Relaxed structures from a DFT study of these cases:
- H2 adsorbed on amorphous Si3N4 with 4.3 NH2 and 4.3 NH per nm², carrying the product of N-H* + Ru(C6H6)(chd) → N-Ru(C6H6)(chd·H)*
- the reaction Ru(C6H6)(chd·H)* + H2 → Ru(chd·H)(H2)* + C6H6 (with the co-reactant's H-H bond parted) on amorphous Si3N4 with 4.3 NH2 and 4.3 NH per nm², carrying the product of N-H* + Ru(C6H6)(chd) → N-Ru(C6H6)(chd·H)*
- the reaction Ru(C6H6)(chd·H)* + H2 → RuH(C6H6)* + chd·H2 on amorphous Si3N4 with 4.3 NH2 and 4.3 NH per nm², carrying the product of N-H* + Ru(C6H6)(chd) → N-Ru(C6H6)(chd·H)*
- the reaction Ru(C6H6)(chd·H)* + H2 → RuH(C6H6)(chd·H)* + H* (with that H on an atom that held the fragment) on amorphous Si3N4 with 4.3 NH2 and 4.3 NH per nm², carrying the product of N-H* + Ru(C6H6)(chd) → N-Ru(C6H6)(chd·H)*

They can include metastable forms and reference structures, such as a clean host or a free molecule. Learned potentials proposed many of the starting structures, and made any amorphous part.

A slab (C12H42N46RuSi31), relaxed in r2SCAN+rVV10 with the first 39 atoms held:
132
Lattice="10.7284 0 0 0.5929 10.8538 0 0 0 27.5" pbc="T T F"
H 2.188 4.547 6
H 5.754 2.33 6.18
H 10.494 4.26 6.169
H 3.997 7.335 6.398
H 6.981 8.052 6.418
H 3.483 2.948 6.589
H 6.258 10.457 6.727
H 5.228 4.858 6.786
Si 1.007 4.578 6.898
H 1.956 8.568 7.009
H 10.335 1.802 7.178
N 3.734 6.919 7.282
Si 5.192 1.868 7.478
N 3.711 2.662 7.536
N 8.811 6.255 7.483
H 2.967 10.382 7.474
N 5.474 0.144 7.553
H 8.732 0.884 7.606
H 11.187 8.916 7.608
N 0.959 6.191 7.706
Si 7.428 7.49 7.714
N 8.138 0.096 7.828
Si 4.791 5.75 7.882
Si 2.231 7.385 7.867
N 10.335 8.554 8.019
N 1.193 3.546 8.276
Si 10.277 6.88 8.401
N 3.258 10.443 8.433
Si 10.619 2.415 8.501
N 6.178 6.616 8.522
Si 6.696 0.455 8.708
N 6.376 2.136 8.84
Si 2.89 3.427 8.774
Si 9.291 9.658 8.783
Si 8.696 4.95 8.914
N 7.897 8.588 8.904
N 9.094 3.269 8.985
N 3.942 4.813 9.137
N 2.371 7.853 9.543
Si 2.261 0.795 9.616
N 0.539 1.141 9.562
Si 3.487 9.259 9.631
Si 7.496 3.03 9.838
N 9.796 5.966 9.785
N 7.275 4.741 9.893
N 3.074 2.264 10.002
N 4.984 8.63 10.001
Si 6.644 8.915 10.043
Si 6.432 6.205 10.222
N 7.099 10.531 10.339
N 9.64 10.529 10.314
Si 3.92 5.097 10.821
N 3.425 10.559 10.809
Si 10.518 0.278 10.896
Si 1.968 7.064 11.097
N 7.033 7.598 11.116
N 5.014 6.28 11.246
N 2.296 5.342 11.278
Si 10.023 5.751 11.447
N 7.784 2.462 11.463
Si 8.42 10.338 11.508
Si 3.647 2.45 11.627
N 4.635 3.792 11.603
Si 4.723 7.944 11.614
N 0.959 9.692 11.604
N 10.518 4.115 11.807
N 11.112 7.052 11.751
N 3.043 8.002 12.118
N 4.734 1.272 12.242
N 10.474 1.364 12.271
Si 9.426 2.785 12.275
Si 4.38 10.706 12.261
Si 1.444 4.259 12.389
Si 10.638 8.573 12.408
N 8.962 8.871 12.377
Si 6.443 1.776 12.538
H 5.074 4.051 12.477
N 8.725 6.036 12.519
N 2.221 2.702 12.594
Si 7.906 7.522 12.595
N 5.272 9.283 12.592
Si 2.151 9.369 12.81
N 7.365 0.386 12.896
Si 1.263 1.396 13.23
H 8.604 5.35 13.257
N 2.942 10.832 13.315
H 5.709 9.125 13.495
H 7.704 10.624 13.657
N 6.207 2.804 13.89
N 9.001 3.238 13.897
N 0.886 8.78 13.855
N 1.505 4.944 13.974
H 6.808 3.579 14.12
H 0.947 5.771 14.139
H 6.257 6.942 14.094
N 7.053 7.581 14.085
H 5.304 2.832 14.333
H 8.478 2.552 14.428
H 9.832 3.479 14.427
H 3.153 6.921 14.381
H 1.035 8.048 14.536
H 1.375 4.277 14.725
N 0.773 1.792 14.844
H 4.321 4.833 14.83
H 10.636 1.353 15.13
C 3.967 6.941 15.092
H 8.866 9.306 15.068
H 8.425 0.167 15.311
C 4.661 5.726 15.343
H 1.479 1.571 15.535
H 3.767 9.011 15.559
C 4.32 8.092 15.735
Ru 7.463 8.262 15.905
H 11.149 9.887 15.901
C 8.995 10.11 15.914
C 5.686 5.689 16.245
H 10.497 7.632 16.249
H 6.187 4.753 16.473
C 10.319 9.756 16.594
C 5.396 8.102 16.68
H 6.544 0.027 16.934
C 6.09 6.872 16.941
C 7.848 10.064 16.865
C 10.225 8.31 17.067
H 5.373 8.887 17.428
H 10.452 10.427 17.447
C 8.819 7.993 17.539
H 6.592 6.725 17.89
H 10.938 8.114 17.877
C 7.924 9.053 17.857
H 8.723 7.073 18.11
H 7.175 8.978 18.637

A slab (C12H44N46RuSi31), relaxed in r2SCAN+rVV10 with the first 39 atoms held:
134
Lattice="10.7284 0 0 0.5929 10.8538 0 0 0 27.5" pbc="T T F"
H 2.188 4.547 6
H 5.754 2.33 6.18
H 10.494 4.26 6.169
H 3.997 7.335 6.398
H 6.981 8.052 6.418
H 3.483 2.948 6.589
H 6.258 10.457 6.727
H 5.228 4.858 6.786
Si 1.007 4.578 6.898
H 1.956 8.568 7.009
H 10.335 1.802 7.178
N 3.734 6.919 7.282
Si 5.192 1.868 7.478
N 3.711 2.662 7.536
N 8.811 6.255 7.483
H 2.967 10.382 7.474
N 5.474 0.144 7.553
H 8.732 0.884 7.606
H 11.187 8.916 7.608
N 0.959 6.191 7.706
Si 7.428 7.49 7.714
N 8.138 0.096 7.828
Si 4.791 5.75 7.882
Si 2.231 7.385 7.867
N 10.335 8.554 8.019
N 1.193 3.546 8.276
Si 10.277 6.88 8.401
N 3.258 10.443 8.433
Si 10.619 2.415 8.501
N 6.178 6.616 8.522
Si 6.696 0.455 8.708
N 6.376 2.136 8.84
Si 2.89 3.427 8.774
Si 9.291 9.658 8.783
Si 8.696 4.95 8.914
N 7.897 8.588 8.904
N 9.094 3.269 8.985
N 3.942 4.813 9.137
N 2.371 7.853 9.543
Si 2.261 0.795 9.616
N 0.54 1.141 9.562
Si 3.487 9.258 9.63
Si 7.496 3.03 9.839
N 9.796 5.966 9.785
N 7.275 4.741 9.894
N 3.074 2.264 10.002
N 4.984 8.63 10
Si 6.644 8.916 10.043
Si 6.432 6.205 10.222
N 7.099 10.532 10.339
N 9.64 10.53 10.314
Si 3.92 5.096 10.822
N 3.425 10.559 10.808
Si 10.518 0.279 10.896
Si 1.969 7.064 11.097
N 7.031 7.598 11.117
N 5.014 6.28 11.245
N 2.297 5.342 11.278
Si 10.024 5.751 11.447
N 7.784 2.461 11.463
Si 8.42 10.339 11.508
Si 3.648 2.451 11.627
N 4.635 3.792 11.602
Si 4.724 7.943 11.614
N 0.96 9.693 11.604
N 0.385 7.052 11.75
N 10.518 4.115 11.806
N 3.044 8.002 12.117
N 4.735 1.272 12.243
N 10.474 1.364 12.272
Si 9.426 2.785 12.276
Si 4.381 10.706 12.258
Si 1.444 4.259 12.389
Si 10.639 8.573 12.407
N 8.963 8.871 12.375
Si 6.444 1.777 12.54
H 5.074 4.049 12.478
N 8.726 6.038 12.52
N 2.221 2.702 12.595
Si 7.906 7.523 12.595
N 5.271 9.283 12.592
Si 2.152 9.368 12.809
N 7.365 0.386 12.896
Si 1.262 1.397 13.23
H 8.602 5.35 13.256
N 2.943 10.832 13.314
H 5.721 9.127 13.489
H 7.704 10.624 13.659
N 6.208 2.81 13.885
N 9.002 3.239 13.897
N 0.887 8.779 13.854
N 1.503 4.946 13.974
H 6.811 3.582 14.12
H 0.941 5.77 14.138
H 6.251 6.952 14.092
N 7.051 7.585 14.084
H 5.315 2.82 14.349
H 8.479 2.552 14.428
H 9.834 3.477 14.427
H 3.157 6.912 14.381
H 1.039 8.044 14.531
H 1.376 4.28 14.726
N 0.772 1.795 14.843
H 4.327 4.824 14.827
H 10.641 1.347 15.134
C 3.972 6.932 15.091
H 8.872 9.301 15.074
H 8.435 0.161 15.327
C 4.666 5.718 15.34
H 3.843 0.723 15.422
H 1.482 1.593 15.537
H 3.771 9.002 15.559
C 4.326 8.084 15.733
Ru 7.469 8.257 15.905
H 11.159 9.873 15.905
C 9.004 10.1 15.923
H 4.208 1.02 16.002
C 5.692 5.68 16.241
H 10.499 7.617 16.237
H 6.193 4.745 16.47
C 10.33 9.739 16.598
C 5.401 8.094 16.678
C 6.096 6.863 16.938
C 7.86 10.051 16.878
H 6.559 0.015 16.954
C 10.233 8.29 17.061
H 5.38 8.879 17.425
C 8.827 7.973 17.535
H 10.466 10.404 17.456
H 6.598 6.716 17.887
H 10.949 8.085 17.866
C 7.936 9.033 17.863
H 8.731 7.05 18.102
H 7.188 8.954 18.643

A slab (C12H44N46RuSi31), relaxed in r2SCAN+rVV10 with the first 39 atoms held:
134
Lattice="10.7284 0 0 0.5929 10.8538 0 0 0 27.5" pbc="T T F"
H 2.188 4.547 6
H 5.754 2.33 6.18
H 10.494 4.26 6.169
H 3.997 7.335 6.398
H 6.981 8.052 6.418
H 3.483 2.948 6.589
H 6.258 10.457 6.727
H 5.228 4.858 6.786
Si 1.007 4.578 6.898
H 1.956 8.568 7.009
H 10.335 1.802 7.178
N 3.734 6.919 7.282
Si 5.192 1.868 7.478
N 3.711 2.662 7.536
N 8.811 6.255 7.483
H 2.967 10.382 7.474
N 5.474 0.144 7.553
H 8.732 0.884 7.606
H 11.187 8.916 7.608
N 0.959 6.191 7.706
Si 7.428 7.49 7.714
N 8.138 0.096 7.828
Si 4.791 5.75 7.882
Si 2.231 7.385 7.867
N 10.335 8.554 8.019
N 1.193 3.546 8.276
Si 10.277 6.88 8.401
N 3.258 10.443 8.433
Si 10.619 2.415 8.501
N 6.178 6.616 8.522
Si 6.696 0.455 8.708
N 6.376 2.136 8.84
Si 2.89 3.427 8.774
Si 9.291 9.658 8.783
Si 8.696 4.95 8.914
N 7.897 8.588 8.904
N 9.094 3.269 8.985
N 3.942 4.813 9.137
N 2.371 7.853 9.543
Si 2.262 0.795 9.616
N 0.54 1.141 9.562
Si 3.487 9.259 9.631
Si 7.495 3.03 9.838
N 9.796 5.966 9.785
N 7.275 4.741 9.894
N 3.074 2.264 10.001
N 4.984 8.63 10.002
Si 6.644 8.915 10.043
Si 6.432 6.205 10.223
N 7.1 10.532 10.339
N 9.641 10.53 10.313
Si 3.919 5.097 10.822
N 3.425 10.559 10.809
Si 10.519 0.278 10.895
Si 1.969 7.064 11.098
N 7.032 7.598 11.118
N 5.014 6.28 11.246
N 2.297 5.342 11.279
Si 10.024 5.751 11.447
N 7.783 2.459 11.461
Si 8.421 10.34 11.506
Si 3.647 2.45 11.627
N 4.635 3.792 11.603
Si 4.724 7.943 11.615
N 0.96 9.692 11.605
N 10.517 4.115 11.805
N 0.384 7.052 11.75
N 3.044 8.002 12.119
N 4.734 1.271 12.241
N 10.474 1.364 12.27
Si 9.426 2.784 12.272
Si 4.379 10.706 12.262
Si 1.444 4.259 12.39
Si 10.639 8.573 12.407
N 8.964 8.872 12.373
Si 6.443 1.776 12.537
H 5.072 4.052 12.478
N 8.727 6.038 12.521
N 2.22 2.702 12.593
Si 7.908 7.525 12.596
N 5.271 9.283 12.593
Si 2.151 9.368 12.812
N 7.364 0.386 12.894
Si 1.262 1.397 13.23
H 8.596 5.345 13.25
N 2.942 10.832 13.316
H 5.713 9.127 13.494
H 7.694 10.62 13.65
N 6.205 2.802 13.89
N 8.996 3.24 13.888
N 0.885 8.779 13.856
N 1.5 4.942 13.976
H 6.806 3.577 14.123
H 0.932 5.761 14.146
H 6.266 6.954 14.109
N 7.063 7.59 14.091
H 5.3 2.831 14.329
H 8.479 2.56 14.431
H 9.816 3.515 14.418
H 3.169 6.904 14.388
H 1.034 8.044 14.534
H 1.373 4.269 14.723
N 0.772 1.793 14.844
H 4.352 4.828 14.862
H 10.621 1.379 15.123
C 3.985 6.938 15.097
H 8.886 9.327 15.06
H 8.437 0.192 15.271
C 4.686 5.731 15.362
H 1.467 1.551 15.54
H 3.774 9.012 15.539
C 4.333 8.099 15.724
Ru 7.477 8.294 15.901
H 11.159 9.929 15.898
C 9.005 10.147 15.89
H 9.096 5.507 16.162
C 5.713 5.71 16.263
H 10.514 7.683 16.286
H 9.573 5.007 16.444
H 6.219 4.78 16.502
C 10.325 9.81 16.588
C 5.409 8.127 16.669
C 7.849 10.114 16.833
H 6.542 0.076 16.88
C 6.111 6.904 16.945
C 10.232 8.375 17.089
H 5.379 8.919 17.408
H 10.45 10.501 17.427
C 8.823 8.062 17.555
C 7.92 9.122 17.843
H 6.613 6.772 17.897
H 10.939 8.196 17.908
H 8.726 7.154 18.145
H 7.164 9.056 18.617

A slab (C12H44N46RuSi31), relaxed in r2SCAN+rVV10 with the first 39 atoms held:
134
Lattice="10.7284 0 0 0.5929 10.8538 0 0 0 27.5" pbc="T T F"
H 2.188 4.547 6
H 5.754 2.33 6.18
H 10.494 4.26 6.169
H 3.997 7.335 6.398
H 6.981 8.052 6.418
H 3.483 2.948 6.589
H 6.258 10.457 6.727
H 5.228 4.858 6.786
Si 1.007 4.578 6.898
H 1.956 8.568 7.009
H 10.335 1.802 7.178
N 3.734 6.919 7.282
Si 5.192 1.868 7.478
N 3.711 2.662 7.536
N 8.811 6.255 7.483
H 2.967 10.382 7.474
N 5.474 0.144 7.553
H 8.732 0.884 7.606
H 11.187 8.916 7.608
N 0.959 6.191 7.706
Si 7.428 7.49 7.714
N 8.138 0.096 7.828
Si 4.791 5.75 7.882
Si 2.231 7.385 7.867
N 10.335 8.554 8.019
N 1.193 3.546 8.276
Si 10.277 6.88 8.401
N 3.258 10.443 8.433
Si 10.619 2.415 8.501
N 6.178 6.616 8.522
Si 6.696 0.455 8.708
N 6.376 2.136 8.84
Si 2.89 3.427 8.774
Si 9.291 9.658 8.783
Si 8.696 4.95 8.914
N 7.897 8.588 8.904
N 9.094 3.269 8.985
N 3.942 4.813 9.137
N 2.371 7.853 9.543
Si 2.261 0.796 9.617
N 0.54 1.137 9.558
Si 3.487 9.26 9.631
Si 7.497 3.029 9.838
N 9.791 5.973 9.782
N 7.276 4.74 9.895
N 3.072 2.265 10.004
N 4.984 8.631 10
Si 6.644 8.916 10.042
Si 6.432 6.204 10.221
N 7.101 10.531 10.34
N 9.644 10.525 10.315
Si 3.92 5.092 10.825
N 3.426 10.56 10.81
Si 10.522 0.281 10.898
Si 1.97 7.061 11.098
N 7.032 7.597 11.115
N 5.014 6.278 11.245
N 2.301 5.338 11.298
Si 10.022 5.755 11.438
N 7.788 2.459 11.462
Si 8.424 10.337 11.507
Si 3.64 2.45 11.635
N 4.632 3.788 11.606
Si 4.726 7.942 11.611
N 0.96 9.695 11.614
N 0.384 7.052 11.747
N 10.51 4.117 11.771
N 3.046 7.999 12.119
N 4.736 1.273 12.249
N 10.481 1.373 12.263
Si 9.436 2.783 12.266
Si 4.384 10.705 12.262
Si 1.418 4.24 12.384
Si 10.639 8.572 12.412
N 8.963 8.868 12.38
Si 6.45 1.775 12.536
H 5.099 4.029 12.472
N 8.729 6.038 12.516
N 2.21 2.698 12.6
Si 7.906 7.521 12.591
N 5.277 9.28 12.59
Si 2.154 9.365 12.814
N 7.369 0.384 12.895
H 8.59 5.345 13.242
Si 1.264 1.376 13.261
N 2.955 10.821 13.323
H 5.707 9.121 13.496
H 7.704 10.619 13.653
N 6.225 2.828 13.865
N 9.066 3.265 13.89
N 0.891 8.768 13.859
N 1.256 4.838 13.999
H 6.884 3.538 14.141
H 0.963 5.795 14.131
H 6.247 6.924 14.067
N 7.043 7.562 14.079
H 9.853 3.729 14.338
H 3.178 6.854 14.295
H 5.381 2.786 14.409
H 8.624 2.601 14.512
H 1.034 8.037 14.542
H 1.938 4.564 14.69
H 4.401 4.765 14.751
N 0.837 1.595 14.902
C 3.969 6.865 15.034
H 8.817 9.286 15.075
H 10.633 1.857 15.168
H 8.378 0.147 15.313
C 4.684 5.663 15.288
H 3.723 8.928 15.508
H 1.245 0.942 15.551
C 4.289 8.019 15.69
Ru 7.425 8.236 15.903
H 11.084 9.874 15.899
C 8.939 10.094 15.919
C 5.689 5.639 16.213
H 9.025 5.377 16.258
H 10.447 7.619 16.277
H 6.203 4.712 16.444
H 9.537 4.902 16.519
C 10.263 9.745 16.601
C 5.35 8.045 16.651
H 6.474 0.003 16.92
C 6.061 6.825 16.921
C 7.786 10.046 16.863
C 10.172 8.305 17.088
H 5.304 8.827 17.4
H 10.398 10.427 17.445
C 8.765 7.987 17.56
H 6.549 6.684 17.879
H 10.882 8.115 17.901
C 7.86 9.041 17.86
H 8.671 7.073 18.141
H 7.103 8.963 18.632

A slab (C12H44N46RuSi31), relaxed in r2SCAN+rVV10 with the first 39 atoms held:
134
Lattice="10.7284 0 0 0.5929 10.8538 0 0 0 27.5" pbc="T T F"
H 2.188 4.547 6
H 5.754 2.33 6.18
H 10.494 4.26 6.169
H 3.997 7.335 6.398
H 6.981 8.052 6.418
H 3.483 2.948 6.589
H 6.258 10.457 6.727
H 5.228 4.858 6.786
Si 1.007 4.578 6.898
H 1.956 8.568 7.009
H 10.335 1.802 7.178
N 3.734 6.919 7.282
Si 5.192 1.868 7.478
N 3.711 2.662 7.536
N 8.811 6.255 7.483
H 2.967 10.382 7.474
N 5.474 0.144 7.553
H 8.732 0.884 7.606
H 11.187 8.916 7.608
N 0.959 6.191 7.706
Si 7.428 7.49 7.714
N 8.138 0.096 7.828
Si 4.791 5.75 7.882
Si 2.231 7.385 7.867
N 10.335 8.554 8.019
N 1.193 3.546 8.276
Si 10.277 6.88 8.401
N 3.258 10.443 8.433
Si 10.619 2.415 8.501
N 6.178 6.616 8.522
Si 6.696 0.455 8.708
N 6.376 2.136 8.84
Si 2.89 3.427 8.774
Si 9.291 9.658 8.783
Si 8.696 4.95 8.914
N 7.897 8.588 8.904
N 9.094 3.269 8.985
N 3.942 4.813 9.137
N 2.371 7.853 9.543
Si 2.262 0.796 9.615
N 0.541 1.138 9.556
Si 3.486 9.26 9.632
Si 7.498 3.028 9.839
N 9.791 5.971 9.782
N 7.277 4.741 9.898
N 3.076 2.263 10.002
N 4.984 8.633 9.998
Si 6.643 8.918 10.042
Si 6.431 6.204 10.221
N 7.103 10.533 10.341
N 9.646 10.528 10.314
Si 3.926 5.088 10.827
N 3.423 10.561 10.811
Si 10.526 0.277 10.896
Si 1.971 7.06 11.097
N 7.026 7.6 11.117
N 5.014 6.279 11.243
N 2.305 5.336 11.301
Si 10.018 5.755 11.439
N 7.793 2.455 11.461
Si 8.426 10.339 11.507
Si 3.648 2.451 11.63
N 4.641 3.786 11.603
Si 4.728 7.943 11.611
N 0.961 9.688 11.607
N 11.111 7.049 11.742
N 10.503 4.119 11.784
N 3.046 7.997 12.117
N 4.735 1.272 12.253
N 10.492 1.366 12.264
Si 9.44 2.77 12.272
Si 4.378 10.706 12.264
Si 1.417 4.238 12.375
Si 10.64 8.568 12.406
N 8.965 8.868 12.372
Si 6.453 1.773 12.54
H 5.12 4.004 12.473
N 8.731 6.045 12.524
N 2.214 2.704 12.589
Si 7.903 7.528 12.591
N 5.267 9.282 12.593
Si 2.15 9.36 12.812
N 7.374 0.382 12.899
H 8.538 5.344 13.228
Si 1.27 1.385 13.262
N 2.941 10.818 13.325
H 5.734 9.129 13.482
H 7.731 10.621 13.668
N 6.224 2.882 13.824
N 9.082 3.203 13.92
N 0.888 8.76 13.852
N 1.246 4.821 14.009
H 0.841 5.745 14.099
H 6.237 6.956 14.066
N 7.04 7.585 14.074
H 7.038 3.362 14.191
H 9.843 3.758 14.303
H 3.207 6.871 14.291
H 8.927 2.411 14.534
H 5.528 2.66 14.519
H 1.032 8.031 14.536
H 2.069 4.765 14.595
H 4.465 4.774 14.699
N 0.831 1.605 14.911
C 3.996 6.867 15.032
H 8.868 9.249 15.099
H 0.614 2.545 15.212
C 4.717 5.664 15.265
H 8.469 0.105 15.37
H 3.97 0.648 15.351
H 1.5 1.193 15.547
H 3.744 8.922 15.535
C 4.312 8.013 15.706
Ru 7.455 8.213 15.91
H 11.154 9.807 15.938
H 4.386 0.791 15.955
C 9.009 10.04 15.957
C 5.72 5.631 16.192
H 10.474 7.534 16.243
H 6.246 4.705 16.4
C 10.328 9.655 16.629
C 5.375 8.029 16.664
C 6.083 6.806 16.922
C 7.862 9.993 16.908
H 7.163 10.817 16.995
C 10.215 8.203 17.074
H 5.337 8.808 17.417
C 8.804 7.896 17.542
H 10.467 10.31 17.493
H 6.57 6.654 17.878
H 10.925 7.978 17.88
C 7.922 8.961 17.879
H 8.695 6.967 18.097
H 7.169 8.882 18.655

A slab (C12H44N46RuSi31), relaxed in r2SCAN+rVV10 with the first 39 atoms held:
134
Lattice="10.7284 0 0 0.5929 10.8538 0 0 0 27.5" pbc="T T F"
H 2.188 4.547 6
H 5.754 2.33 6.18
H 10.494 4.26 6.169
H 3.997 7.335 6.398
H 6.981 8.052 6.418
H 3.483 2.948 6.589
H 6.258 10.457 6.727
H 5.228 4.858 6.786
Si 1.007 4.578 6.898
H 1.956 8.568 7.009
H 10.335 1.802 7.178
N 3.734 6.919 7.282
Si 5.192 1.868 7.478
N 3.711 2.662 7.536
N 8.811 6.255 7.483
H 2.967 10.382 7.474
N 5.474 0.144 7.553
H 8.732 0.884 7.606
H 11.187 8.916 7.608
N 0.959 6.191 7.706
Si 7.428 7.49 7.714
N 8.138 0.096 7.828
Si 4.791 5.75 7.882
Si 2.231 7.385 7.867
N 10.335 8.554 8.019
N 1.193 3.546 8.276
Si 10.277 6.88 8.401
N 3.258 10.443 8.433
Si 10.619 2.415 8.501
N 6.178 6.616 8.522
Si 6.696 0.455 8.708
N 6.376 2.136 8.84
Si 2.89 3.427 8.774
Si 9.291 9.658 8.783
Si 8.696 4.95 8.914
N 7.897 8.588 8.904
N 9.094 3.269 8.985
N 3.942 4.813 9.137
N 2.371 7.853 9.543
Si 2.262 0.795 9.616
N 0.54 1.141 9.562
Si 3.487 9.259 9.631
Si 7.495 3.03 9.838
N 9.796 5.966 9.785
N 7.276 4.741 9.894
N 3.075 2.264 10.001
N 4.984 8.63 10.002
Si 6.644 8.915 10.043
Si 6.432 6.205 10.223
N 7.1 10.532 10.338
N 9.641 10.53 10.313
Si 3.919 5.097 10.821
N 3.425 10.559 10.809
Si 10.519 0.278 10.895
Si 1.969 7.064 11.098
N 7.032 7.598 11.118
N 5.014 6.28 11.246
N 2.296 5.342 11.28
Si 10.023 5.752 11.447
N 7.783 2.46 11.461
Si 8.421 10.34 11.506
Si 3.646 2.451 11.627
N 4.635 3.792 11.603
Si 4.723 7.943 11.615
N 0.96 9.693 11.605
N 10.517 4.115 11.805
N 11.112 7.052 11.75
N 3.043 8.002 12.119
N 4.734 1.272 12.241
N 10.474 1.364 12.27
Si 9.426 2.784 12.272
Si 4.379 10.706 12.262
Si 1.443 4.259 12.39
Si 10.639 8.573 12.408
N 8.964 8.873 12.374
Si 6.442 1.776 12.537
H 5.073 4.053 12.478
N 8.727 6.039 12.521
N 2.22 2.702 12.593
Si 7.908 7.526 12.596
N 5.271 9.283 12.593
Si 2.151 9.368 12.812
N 7.363 0.386 12.894
Si 1.262 1.396 13.231
H 8.595 5.345 13.251
N 2.942 10.832 13.317
H 5.712 9.126 13.495
H 7.692 10.62 13.65
N 6.205 2.8 13.891
N 8.996 3.24 13.89
N 0.886 8.778 13.856
N 1.499 4.94 13.977
H 6.805 3.576 14.123
H 0.926 5.755 14.149
H 6.272 6.946 14.112
N 7.063 7.59 14.091
H 5.298 2.832 14.327
H 8.479 2.558 14.432
H 9.815 3.516 14.42
H 3.17 6.9 14.386
H 1.036 8.041 14.531
H 1.376 4.265 14.723
N 0.773 1.789 14.846
H 4.357 4.827 14.857
H 10.616 1.386 15.121
C 3.985 6.935 15.095
H 8.873 9.337 15.058
H 8.418 0.203 15.271
C 4.689 5.728 15.358
H 1.464 1.531 15.54
H 3.769 9.008 15.543
C 4.33 8.095 15.726
Ru 7.473 8.298 15.901
H 11.145 9.944 15.888
C 8.991 10.157 15.89
H 9.136 5.518 16.096
C 5.715 5.708 16.26
H 10.512 7.699 16.282
H 9.663 5.097 16.414
H 6.222 4.778 16.498
C 10.314 9.825 16.582
C 5.405 8.123 16.671
C 7.838 10.12 16.835
H 6.527 0.078 16.882
C 6.111 6.902 16.944
C 10.228 8.39 17.084
H 5.375 8.914 17.412
H 10.44 10.517 17.42
C 8.821 8.07 17.551
C 7.914 9.125 17.843
H 6.615 6.768 17.895
H 10.935 8.214 17.903
H 8.729 7.16 18.139
H 7.159 9.056 18.617

A slab (C6H38N46RuSi31), relaxed in r2SCAN+rVV10 with the first 39 atoms held:
122
Lattice="10.7284 0 0 0.5929 10.8538 0 0 0 27.5" pbc="T T F"
H 2.188 4.547 6
H 5.754 2.33 6.18
H 10.494 4.26 6.169
H 3.997 7.335 6.398
H 6.981 8.052 6.418
H 3.483 2.948 6.589
H 6.258 10.457 6.727
H 5.228 4.858 6.786
Si 1.007 4.578 6.898
H 1.956 8.568 7.009
H 10.335 1.802 7.178
N 3.734 6.919 7.282
Si 5.192 1.868 7.478
N 3.711 2.662 7.536
N 8.811 6.255 7.483
H 2.967 10.382 7.474
N 5.474 0.144 7.553
H 8.732 0.884 7.606
H 11.187 8.916 7.608
N 0.959 6.191 7.706
Si 7.428 7.49 7.714
N 8.138 0.096 7.828
Si 4.791 5.75 7.882
Si 2.231 7.385 7.867
N 10.335 8.554 8.019
N 1.193 3.546 8.276
Si 10.277 6.88 8.401
N 3.258 10.443 8.433
Si 10.619 2.415 8.501
N 6.178 6.616 8.522
Si 6.696 0.455 8.708
N 6.376 2.136 8.84
Si 2.89 3.427 8.774
Si 9.291 9.658 8.783
Si 8.696 4.95 8.914
N 7.897 8.588 8.904
N 9.094 3.269 8.985
N 3.942 4.813 9.137
N 2.371 7.853 9.543
Si 2.264 0.796 9.615
N 0.543 1.143 9.564
Si 3.483 9.261 9.63
Si 7.495 3.029 9.841
N 9.8 5.962 9.789
N 7.273 4.74 9.891
N 3.082 2.262 9.997
N 4.977 8.626 9.998
Si 6.636 8.917 10.035
Si 6.423 6.199 10.217
N 7.099 10.531 10.339
N 9.645 10.535 10.307
Si 3.917 5.095 10.821
N 3.425 10.56 10.808
Si 10.524 0.274 10.896
Si 1.967 7.068 11.102
N 7.021 7.594 11.102
N 5.01 6.279 11.248
N 2.293 5.345 11.268
N 7.783 2.46 11.464
Si 10.035 5.745 11.452
Si 8.425 10.339 11.497
Si 3.654 2.446 11.622
N 4.637 3.791 11.599
Si 4.711 7.941 11.615
N 0.964 9.684 11.603
N 10.528 4.115 11.834
N 0.385 7.052 11.762
N 3.038 7.998 12.14
N 4.739 1.266 12.243
N 10.477 1.358 12.273
Si 9.43 2.778 12.279
N 8.96 8.857 12.326
Si 4.372 10.707 12.264
Si 1.467 4.264 12.397
Si 10.633 8.577 12.408
H 5.073 4.048 12.476
N 8.717 6.023 12.509
Si 7.915 7.511 12.549
Si 6.449 1.764 12.551
N 2.224 2.695 12.579
N 5.252 9.278 12.596
Si 2.141 9.368 12.834
N 7.382 0.375 12.893
Si 1.266 1.402 13.225
H 8.608 5.347 13.258
N 2.938 10.833 13.318
H 5.838 9.179 13.414
H 7.865 10.651 13.717
N 6.203 2.79 13.899
N 8.995 3.21 13.907
N 0.848 8.821 13.869
N 1.611 4.975 13.96
H 1.259 5.916 14.073
N 7.065 7.628 14.06
H 6.856 3.509 14.172
H 6.253 7.021 14.175
H 5.294 2.858 14.324
H 8.526 2.472 14.421
H 9.834 3.445 14.429
H 0.943 8.139 14.608
H 1.345 4.389 14.74
N 0.789 1.845 14.832
H 8.819 9.002 14.844
H 10.711 1.336 15.171
H 8.965 0.072 15.349
H 1.539 1.717 15.502
Ru 7.74 8.374 15.722
H 8.974 7.435 15.806
H 6.343 0.065 16.168
C 8.552 0.232 16.352
H 8.383 1.312 16.454
C 7.819 10.371 16.501
H 10.696 8.649 16.758
H 10.542 0.138 17.206
C 10.13 10.624 17.426
C 7.64 9.42 17.547
C 10.153 9.104 17.59
C 8.744 8.546 17.699
H 6.673 9.235 18.011
H 8.616 7.681 18.343
H 9.231 0.212 18.38
H 10.709 8.852 18.5
